Relaxed structures from a DFT study of the aqueous cleavage of the Si-N bond of SiF3-N(SiH3)2 (a cluster model of silicon nitride) by HO2⁻ (keeping its O-O bond); 3 further explicit waters

They can include metastable forms and fragments. Learned potentials proposed many of the starting structures.

The reactants' complex (3 F, 13 H, 1 N, 5 O and 3 Si atoms, charge -1, singlet), relaxed in B3LYP-D4 in a continuum of water:
25
pbc="F F F"
F 0.168 1.579 1.953
Si 0.233 2.354 0.556
F 1.697 2.935 0.366
F -0.662 3.648 0.873
N -0.416 1.561 -0.773
Si -2.168 1.371 -0.934
Si 0.537 0.892 -2.104
O 0.192 -1.833 0.962
O -0.86 -1.252 1.798
O 1.932 0.09 0.469
O 1.586 -3.317 2.61
O -1.179 -2.845 -1.034
H -2.768 1.441 0.418
H -2.74 2.43 -1.797
H -2.417 0.048 -1.551
H 0.65 -0.578 -2.029
H -0.225 1.225 -3.336
H 1.864 1.537 -2.158
H -0.517 -0.366 2.004
H 1.051 -2.736 1.979
H 1.297 -0.675 0.631
H -0.647 -2.437 -0.279
H -1.442 -2.093 -1.583
H 2.636 -0.272 -0.086
H 2.2 -2.708 3.046

The products' complex (3 F, 13 H, 1 N, 5 O and 3 Si atoms, charge -1, singlet), relaxed in B3LYP-D4 in a continuum of water:
25
pbc="F F F"
F 2.424 1.299 1.522
Si 2.258 1.109 -0.134
F 2.094 0.939 -1.817
F 3.691 1.878 -0.367
N -1.14 -0.5 -0.901
Si -1.345 -2.211 -0.939
Si -1.882 0.754 -1.825
O 0.803 1.995 -0.23
O 0.295 2.665 0.942
O 2.248 -0.556 0.075
O -0.995 0.712 2.252
O 0.588 -1.497 2.036
H -2.197 -2.541 -2.108
H -0.039 -2.908 -1.073
H -2.004 -2.744 0.284
H -0.986 1.348 -2.851
H -3.047 0.158 -2.528
H -2.358 1.856 -0.951
H -0.444 -0.16 -0.236
H -0.195 1.937 1.421
H 1.249 -1.207 1.362
H -1.807 0.495 1.768
H 2.131 -1.059 -0.745
H 1.1 -1.651 2.844
H -0.443 -0.111 2.199

An intermediate (3 F, 13 H, 1 N, 5 O and 3 Si atoms, charge -1, singlet), relaxed in B3LYP-D4 in a continuum of water:
25
pbc="F F F"
F 1.854 0.333 -2.049
Si 1.669 -0.008 -0.388
F 1.578 -0.385 1.323
F 3.297 0.115 -0.199
N 0.663 1.399 -0.148
Si 0.268 2.391 -1.531
Si 0.037 1.766 1.439
O 0.136 -2.301 2.565
O -0.232 -2.907 1.309
O 1.043 -1.505 -0.781
O -2.428 -1.583 0.569
O -1.445 -1.295 -1.974
H 1.453 3.029 -2.156
H -0.614 3.489 -1.06
H -0.488 1.653 -2.574
H 1.098 2.046 2.439
H -0.855 0.706 1.971
H -0.783 2.999 1.326
H -2.164 -1.395 -0.367
H -2.395 -0.723 1.017
H 0.732 -2.051 -0.027
H -0.507 -1.359 -1.675
H -1.519 -0.417 -2.378
H -1.096 -2.447 1.084
H 0.696 -1.549 2.266

An intermediate (3 F, 13 H, 1 N, 5 O and 3 Si atoms, charge -1, singlet), relaxed in B3LYP-D4 in a continuum of water:
25
pbc="F F F"
F -0.613 -1.253 -3.163
Si -0.474 -0.671 -1.632
F -0.788 0.901 -2.221
F -0.284 -2.249 -1.058
N 1.096 -0.19 -1.039
Si 2.169 -1.4 -0.388
Si 1.582 1.483 -1.171
O -1.935 -0.426 -0.756
O -2.493 -1.477 0.056
O -0.212 1.176 2.374
O -0.875 -1.452 2.181
O -2.193 1.915 0.646
H 3.468 -0.745 -0.09
H 1.688 -1.997 0.885
H 2.443 -2.5 -1.345
H 1.769 1.924 -2.576
H 0.65 2.417 -0.497
H 2.898 1.621 -0.496
H -0.919 1.543 1.784
H -0.386 1.554 3.249
H -2.141 1.108 0.079
H -0.06 -1.929 1.956
H -1.89 -1.486 0.857
H -1.909 2.64 0.068
H -0.592 -0.508 2.297

An intermediate (3 F, 13 H, 1 N, 5 O and 3 Si atoms, charge -1, singlet), relaxed in B3LYP-D4 in a continuum of water:
25
pbc="F F F"
F 1.889 1.702 -1.236
Si 0.79 0.415 -1.271
F 0.107 0.939 -2.718
F 1.943 -0.532 -2.124
N -0.354 1.233 -0.144
Si -2.024 0.784 -0.155
Si 0.172 2.606 0.763
O -0.267 -1.044 -1.174
O -0.285 -1.874 -2.358
O 1.773 -0.281 0.3
O 0.447 -1.012 2.454
O -0.704 -2.827 0.8
H -2.582 0.574 -1.514
H -2.353 -0.41 0.667
H -2.805 1.908 0.44
H -0.843 2.913 1.808
H 1.454 2.372 1.474
H 0.33 3.847 -0.045
H 0.659 -1.879 -2.615
H 1.244 -0.505 1.127
H 2.313 -1.06 0.089
H -0.523 -2.199 0.052
H -0.102 -3.572 0.657
H -0.058 -1.73 1.992
H -0.221 -0.368 2.732

An intermediate (3 F, 13 H, 1 N, 5 O and 3 Si atoms, charge -1, singlet), relaxed in B3LYP-D4 in a continuum of water:
25
pbc="F F F"
F 1.818 -0.513 -1.102
Si 1.44 0.586 0.114
F 2.893 1.428 -0.078
F 2.186 -0.429 1.294
N -0.227 -0.55 0.456
Si 0.115 -2.19 1.098
Si -1.47 0.359 1.383
O 1.558 1.643 2.673
O 0.845 1.672 1.413
O 0.533 1.549 -0.995
O -1.432 -1.333 -2.093
O -0.33 0.804 -3.403
H 0.401 -2.1 2.543
H -1.125 -2.985 0.916
H 1.205 -2.837 0.347
H -1.783 1.656 0.761
H -1.104 0.438 2.809
H -2.699 -0.48 1.295
H -0.958 1.469 -3.723
H -0.638 -0.723 -0.486
H 0.004 1.155 -2.532
H -1.13 -0.577 -2.655
H 0.362 2.451 -0.693
H -2.393 -1.23 -2.028
H 1.93 0.738 2.686
